Relaxed structures: Zn0.1875Cd0.8125Se/Zn0.375Cd0.25Mg0.375Se on CdS0.125Se0.875(001)

Each layer is strained to the substrate's lattice, and an alloy is one quasirandom cell.

Bulk Zn0.1875Cd0.8125Se, strained in its (001) plane (Zn0.1875Cd0.8125Se), relaxed in r2SCAN+rVV10:
{"group": "Pmm2", "cell": {"a": 8.604, "b": 8.604, "c": 11.888}, "sites": [["Cd", "1a", 0, 0, 0.062], ["Cd", "1c", 0.5, 0, 0.0616], ["Cd", "1c", 0.5, 0, 0.5633], ["Cd", "1d", 0.5, 0.5, 0.0626], ["Cd", "1d", 0.5, 0.5, 0.5627], ["Cd", "4i", 0.2413, 0.2533, 0.3154], ["Cd", "4i", 0.2425, 0.2521, 0.8096], ["Se", "2e", 0.2359, 0, 0.6813], ["Se", "2e", 0.2492, 0, 0.1901], ["Se", "2f", 0.236, 0.5, 0.1816], ["Se", "2f", 0.2366, 0.5, 0.6785], ["Se", "2g", 0, 0.25, 0.4545], ["Se", "2g", 0, 0.2636, 0.9461], ["Se", "2h", 0.5, 0.2502, 0.9319], ["Se", "2h", 0.5, 0.2508, 0.4351], ["Zn", "1a", 0, 0, 0.5634], ["Zn", "1b", 0, 0.5, 0.0636], ["Zn", "1b", 0, 0.5, 0.5624]]}

Bulk Zn0.375Cd0.25Mg0.375Se, strained in its (001) plane (4 Cd, 6 Mg, 16 Se and 6 Zn atoms), relaxed in r2SCAN+rVV10:
32
Lattice="8.6041 0 0 0 8.6041 0 0 0 11.1316" pbc="T T T"
Zn 4.328 0.033 0.729
Zn 8.581 0.033 0.739
Cd 4.324 4.276 0.758
Zn 8.579 4.271 0.779
Se 2.154 0.108 1.981
Se 6.454 0.06 2.058
Se 2.038 4.192 2.117
Se 6.567 4.233 2.193
Zn 2.133 2.101 3.442
Zn 6.498 2.099 3.449
Cd 2.121 6.5 3.449
Mg 6.481 6.487 3.468
Se 4.312 2.153 4.707
Se 0.008 2.055 4.795
Se 4.353 6.463 4.871
Se 8.553 6.518 4.95
Zn 8.575 0.027 6.219
Mg 4.305 0.051 6.201
Mg 4.343 4.269 6.201
Mg 8.601 4.252 6.206
Se 2.07 0.01 7.508
Se 6.513 0.013 7.591
Se 2.166 4.305 7.571
Se 6.469 4.294 7.665
Mg 6.483 2.126 9.044
Cd 2.099 2.135 9.079
Cd 2.101 6.485 9.092
Mg 6.483 6.482 9.054
Se 4.353 2.042 10.457
Se 4.35 6.567 10.515
Se 8.537 2.161 10.581
Se 8.544 6.448 10.637

A superlattice of the two layers (26 Cd, 7 Mg, 48 Se and 15 Zn atoms), relaxed in r2SCAN:
96
Lattice="8.6041 0 0 0 8.6041 0 0 0 34.5287" pbc="T T T"
Zn 8.597 0.038 0.744
Cd 4.302 4.25 0.73
Cd 8.6 4.26 0.676
Cd 4.301 0.046 0.756
Se 2.021 0.023 2.151
Se 6.577 0.032 2.163
Se 2.126 4.288 2.233
Se 6.475 4.283 2.243
Cd 2.067 6.48 3.721
Cd 6.533 6.481 3.721
Cd 2.064 2.132 3.76
Cd 6.533 2.134 3.774
Se 4.299 6.464 5.149
Se 4.295 2.15 5.18
Se 0.001 2.156 5.426
Se 8.602 6.458 5.393
Cd 4.298 4.315 6.694
Zn 8.601 4.315 6.708
Cd 4.298 8.6 6.691
Zn 8.601 8.601 6.701
Se 2.035 0.002 8.082
Se 6.563 0.002 8.081
Se 2.029 4.306 8.107
Se 6.569 4.306 8.107
Cd 2.081 2.14 9.643
Cd 6.518 2.14 9.644
Cd 2.082 6.469 9.639
Cd 6.518 6.469 9.64
Se 4.3 2.157 11.1
Se 4.299 6.451 11.087
Se 8.603 2.048 11.283
Se 8.603 6.555 11.27
Cd 4.299 4.311 12.647
Cd 4.298 8.599 12.64
Cd 0.001 4.308 12.691
Zn 0 8.595 12.655
Se 2.033 8.586 14.059
Se 6.568 8.581 14.051
Se 2.164 4.32 14.213
Se 6.439 4.323 14.205
Cd 6.499 2.1 15.633
Cd 2.104 2.1 15.65
Cd 2.106 6.505 15.714
Cd 6.501 6.505 15.711
Se 4.309 2.016 17.109
Se 8.595 2.148 17.243
Se 4.305 6.579 17.207
Se 0.001 6.451 17.34
Cd 4.316 4.259 18.536
Zn 4.32 0.04 18.555
Zn 8.591 0.038 18.561
Zn 8.593 4.257 18.584
Se 2.159 0.106 19.82
Se 6.453 0.067 19.858
Se 2.047 4.183 19.936
Se 6.563 4.226 19.972
Mg 6.481 6.483 21.244
Zn 2.14 2.102 21.273
Zn 6.495 2.104 21.265
Cd 2.128 6.488 21.278
Se 4.321 2.144 22.543
Se 0.003 2.067 22.616
Se 4.374 6.45 22.679
Se 8.538 6.517 22.749
Mg 4.33 0.027 24.02
Zn 8.576 0.025 24.025
Mg 4.339 4.268 24.022
Mg 8.584 4.267 24.024
Se 2.083 0.002 25.31
Se 6.524 0.009 25.419
Se 2.157 4.304 25.376
Se 6.463 4.298 25.487
Cd 2.106 2.129 26.886
Mg 6.493 2.131 26.861
Cd 2.109 6.481 26.906
Mg 6.496 6.479 26.883
Se 4.36 2.047 28.269
Se 4.359 6.56 28.332
Se 8.543 2.158 28.393
Se 8.551 6.447 28.456
Zn 4.329 0.034 29.67
Zn 8.578 0.033 29.699
Cd 4.329 4.273 29.724
Zn 8.578 4.268 29.726
Se 2.156 0.109 30.925
Se 6.449 0.061 31.011
Se 2.032 4.191 31.076
Se 6.577 4.235 31.163
Zn 2.117 2.095 32.398
Zn 6.5 2.095 32.42
Cd 2.111 6.505 32.399
Mg 6.489 6.497 32.421
Se 4.298 2.139 33.645
Se 0.01 2.01 33.763
Se 4.348 6.456 33.802
Se 8.554 6.589 33.913
